Relaxed crystal structures

YbMn2Si2 (I4/mmm), relaxed in r2SCAN:
{"group": "I4/mmm", "cell": {"a": 4.002, "c": 10.433}, "sites": [["Yb", "2a", 0, 0, 0], ["Mn", "4d", 0, 0.5, 0.25], ["Si", "4e", 0, 0, 0.3857]]}

LaMn2As2 (I4/mmm), relaxed in r2SCAN:
{"group": "I4/mmm", "cell": {"a": 3.996, "c": 12.836}, "sites": [["La", "2a", 0, 0, 0], ["Mn", "4d", 0, 0.5, 0.25], ["As", "4e", 0, 0, 0.371]]}

LaMn2N2 (I4/mmm), relaxed in r2SCAN:
{"group": "I4/mmm", "cell": {"a": 3.446, "c": 11.04}, "sites": [["La", "2a", 0, 0, 0], ["Mn", "4d", 0, 0.5, 0.25], ["N", "4e", 0, 0, 0.3545]]}

NaMn2N2 (I4/mmm), relaxed in r2SCAN:
{"group": "I4/mmm", "cell": {"a": 3.59, "c": 10.545}, "sites": [["Na", "2a", 0, 0, 0], ["Mn", "4d", 0, 0.5, 0.25], ["N", "4e", 0, 0, 0.3297]]}

RbMn2N2 (I4/mmm), relaxed in r2SCAN:
{"group": "I4/mmm", "cell": {"a": 3.65, "c": 11.991}, "sites": [["Rb", "2a", 0, 0, 0], ["Mn", "4d", 0, 0.5, 0.25], ["N", "4e", 0, 0, 0.3177]]}

CsMn2N2 (I4/mmm), relaxed in r2SCAN:
{"group": "I4/mmm", "cell": {"a": 3.69, "c": 12.548}, "sites": [["Cs", "2a", 0, 0, 0], ["Mn", "4d", 0, 0.5, 0.25], ["N", "4e", 0, 0, 0.3119]]}
